Relaxed structures: F-43m CdS(110) on I-42d CdSnP2(110)

2 cells of CdS(110) on 1 of CdSnP2(110), with [1-1-2] along [1-11]; the film is strained by +0.8% and −1.4% in the plane and +0.5% along its normal. The learned potential PET-MAD placed the film on the substrate, for up to three pairs of terminations. DFT then relaxed up to 6 Å on each side of the interface, with the rest of the substrate held and the rest of the film rigid, and the same atoms of each slab alone.

The interface (33 Cd, 22 P, 22 S and 11 Sn atoms), relaxed in r2SCAN+rVV10:
88
Lattice="7.1345 0 0 -2.2365 6.7749 0 0 0 57.6" pbc="T T F"
P 2.388 6.079 6.669
P -0.136 2.598 6.942
Cd 2.161 3.69 7.443
Sn 6.722 0.167 7.466
Cd 1.385 6.757 8.979
Sn 5.981 3.425 9.096
P -1.054 5.945 9.091
P 3.621 2.551 9.178
Cd 7.121 0.014 11.239
P 0.04 2.584 11.172
Sn 2.427 3.386 11.227
P 2.462 5.911 11.205
Sn 3.567 0 13.296
P 3.601 2.514 13.264
Cd -1.118 3.388 13.296
P -1.046 5.955 13.329
Sn 0 0 15.387
P 0.034 2.514 15.419
Cd 2.449 3.388 15.387
P 2.521 5.955 15.354
P -1.084 5.902 17.444
Cd 3.567 0 17.477
P 3.64 2.567 17.509
Sn -1.118 3.388 17.477
P 0.072 2.567 19.534
Cd 0 0 19.567
Sn 2.449 3.388 19.567
P 2.483 5.902 19.599
P 3.601 2.514 21.624
Sn 3.567 0 21.657
Cd -1.118 3.388 21.657
P -1.046 5.955 21.689
P 2.529 5.943 23.698
Sn -2.235 6.773 23.744
P 0.035 2.515 23.781
Cd 2.456 3.377 23.756
Sn 6.005 3.392 25.833
P -1.055 5.904 25.788
Cd 1.363 6.747 25.822
P 3.633 2.543 25.894
P 0.062 2.568 27.907
Sn 2.407 3.528 27.858
Cd 4.853 6.762 27.856
P 2.462 5.977 27.957
Cd 5.947 3.515 29.919
S 3.479 2.628 29.952
Cd 1.207 6.771 29.962
S -1.201 6.034 30.062
Cd 6.968 0.115 32.097
S -0.117 2.652 32.065
Cd 2.263 3.526 32.064
S 2.345 6.052 32.118
S 3.455 2.664 34.131
Cd 5.852 3.506 34.149
Cd 3.388 0.13 34.172
S -1.223 6.038 34.17
Cd 6.972 0.121 36.231
S -0.105 2.657 36.229
Cd 2.286 3.508 36.231
S 2.344 6.044 36.229
Cd 3.405 0.121 38.315
S 3.462 2.657 38.312
Cd 5.854 3.508 38.315
S -1.223 6.044 38.312
Cd 6.972 0.121 40.398
S -0.105 2.657 40.396
Cd 2.286 3.508 40.398
S 2.344 6.044 40.396
Cd 3.405 0.121 42.481
S 3.462 2.657 42.479
Cd 5.854 3.508 42.481
S -1.223 6.044 42.479
Cd 6.972 0.121 44.565
S -0.105 2.657 44.562
Cd 2.286 3.508 44.565
S 2.344 6.044 44.562
Cd 3.369 0.149 46.589
Cd 5.818 3.536 46.589
S 3.429 2.684 46.675
S -1.257 6.072 46.675
S -0.119 2.67 48.661
S 2.33 6.057 48.661
Cd 6.95 0.139 48.825
Cd 2.265 3.526 48.825
Cd 3.045 0.383 50.296
Cd 5.494 3.77 50.296
S 3.354 2.737 50.937
S -1.331 6.125 50.937

The strained slab of F-43m CdS(110) alone (22 Cd and 22 S atoms), relaxed in r2SCAN+rVV10:
44
Lattice="7.1345 0 0 -2.2365 6.7749 0 0 0 34.56" pbc="T T F"
S 3.37 2.732 6.74
S -1.315 6.121 6.74
Cd 3.06 0.378 7.373
Cd 5.509 3.765 7.374
Cd 6.963 0.132 8.855
Cd 2.277 3.518 8.855
S -0.11 2.666 9.013
S 2.342 6.052 9.012
S 3.438 2.676 11.003
S -1.248 6.065 11.003
Cd 3.38 0.139 11.086
Cd 5.828 3.527 11.086
Cd 6.983 0.114 13.115
S -0.094 2.651 13.112
Cd 2.297 3.502 13.115
S 2.355 6.038 13.112
Cd 3.416 0.114 15.198
S 3.474 2.651 15.196
Cd 5.865 3.502 15.198
S -1.212 6.038 15.196
Cd 6.983 0.114 17.282
S -0.094 2.651 17.279
Cd 2.297 3.502 17.282
S 2.355 6.038 17.279
Cd 3.416 0.114 19.365
S 3.474 2.651 19.363
Cd 5.865 3.502 19.365
S -1.212 6.038 19.363
Cd 6.983 0.114 21.448
S -0.094 2.651 21.446
Cd 2.297 3.502 21.448
S 2.355 6.038 21.446
Cd 3.38 0.142 23.472
Cd 5.829 3.53 23.472
S 3.44 2.678 23.558
S -1.246 6.065 23.558
S -0.108 2.663 25.545
S 2.341 6.051 25.545
Cd 6.961 0.132 25.709
Cd 2.276 3.52 25.709
Cd 3.056 0.376 27.179
Cd 5.505 3.764 27.179
S 3.365 2.731 27.82
S -1.32 6.119 27.82
